Relaxed structures: β-Al1.25In0.5Ga0.25O3/β-AlGaO3 on β-Ga2O3(−201)

Each layer is strained to the substrate's lattice, and an alloy is one ordered cell. In a superlattice, the layers' middles were held while the interfaces relaxed.

A superlattice of the two layers (Al27Ga15In6O72), relaxed in r2SCAN:
120
Lattice="14.7367 0 0 0 3.039 0 5.9028 0 27.8086" pbc="T T T"
Al 9.776 0 0.045
In 5.028 0 0.076
Al 2.217 1.52 0.12
Al 12.442 1.52 0.069
O 13.141 0 0.994
O 10.731 1.52 0.985
O 3.141 0 1.171
O 5.87 1.52 1.209
O 8.314 0 1.329
O 0.761 1.52 1.28
Al 14.741 0 1.82
Al 7.483 1.52 1.844
Ga 10.858 1.52 2.822
Al 3.397 0 2.968
O 10.06 0 3.449
O 2.65 1.52 3.448
O 12.534 1.52 3.482
O 15.076 0 3.602
O 7.3 1.52 3.635
O 4.947 0 3.826
In 13.18 0 4.728
Al 1.273 1.52 4.658
In 8.383 0 4.751
Al 5.599 1.52 4.754
O 1.923 0 5.618
O 14.349 1.52 5.715
O 6.526 0 5.846
O 9.151 1.52 5.93
O 4.214 1.52 5.995
O 11.514 0 6.12
Al 3.468 0 6.518
Al 10.725 1.52 6.633
Ga 14.313 1.52 7.549
Al 6.813 0 7.646
O 13.452 0 8.1
O 6.076 1.52 8.158
O 15.967 1.52 8.225
O 3.766 0 8.316
O 10.678 1.52 8.408
O 8.361 0 8.536
Al 4.689 1.52 9.388
In 11.822 0 9.473
In 16.626 0 9.455
Al 9.012 1.52 9.481
O 5.344 0 10.327
O 2.999 1.52 10.498
O 9.95 0 10.56
O 7.642 1.52 10.713
O 12.584 1.52 10.663
O 14.928 0 10.789
Al 6.885 0 11.203
Al 14.18 1.52 11.336
Al 10.258 0 12.347
Ga 2.831 1.52 12.356
O 16.659 0 12.902
O 4.532 1.52 12.945
O 9.513 1.52 12.881
O 7.158 0 13.005
O 14.259 1.52 13.118
O 11.857 0 13.156
Al 8.074 1.52 14.049
In 5.286 0 14.138
Al 15.196 0 14.119
Al 12.562 1.52 14.067
O 8.714 0 14.999
O 13.549 0 15.078
O 15.852 1.52 15.056
O 6.447 1.52 15.161
O 11.214 1.52 15.338
O 3.584 0 15.389
Ga 10.325 0 15.864
Ga 17.456 1.52 15.936
Ga 13.727 0 16.95
Ga 6.407 1.52 17.024
O 5.464 0 17.513
O 12.85 1.52 17.549
O 10.42 0 17.743
O 15.418 0 17.737
O 8.072 1.52 17.78
O 17.763 1.52 17.777
Al 4.012 0 18.73
Al 8.749 0 18.706
Al 11.38 1.52 18.73
Al 16.091 1.52 18.709
O 12.062 0 19.66
O 17.066 0 19.682
O 4.694 1.52 19.66
O 9.697 1.52 19.682
O 7.274 0 19.876
O 14.642 1.52 19.876
Ga 13.741 0 20.422
Ga 6.372 1.52 20.422
Ga 17.189 0 21.553
Ga 9.821 1.52 21.553
O 8.919 0 22.098
O 16.288 1.52 22.098
O 13.864 0 22.292
O 18.868 0 22.314
O 6.496 1.52 22.292
O 11.5 1.52 22.314
Al 12.181 0 23.245
Al 19.55 1.52 23.245
Al 7.45 0 23.276
Al 14.836 1.52 23.265
O 5.775 0 24.232
O 15.507 0 24.232
O 8.126 1.52 24.202
O 13.162 1.52 24.189
O 18.078 1.52 24.416
O 10.722 0 24.456
Ga 17.199 0 25.01
Ga 9.791 1.52 24.974
Ga 13.431 1.52 26.032
Ga 5.871 0 26.112
O 12.57 0 26.56
O 19.709 1.52 26.626
O 9.76 1.52 26.839
O 17.35 0 26.877
O 15.021 1.52 26.931
O 7.482 0 26.978
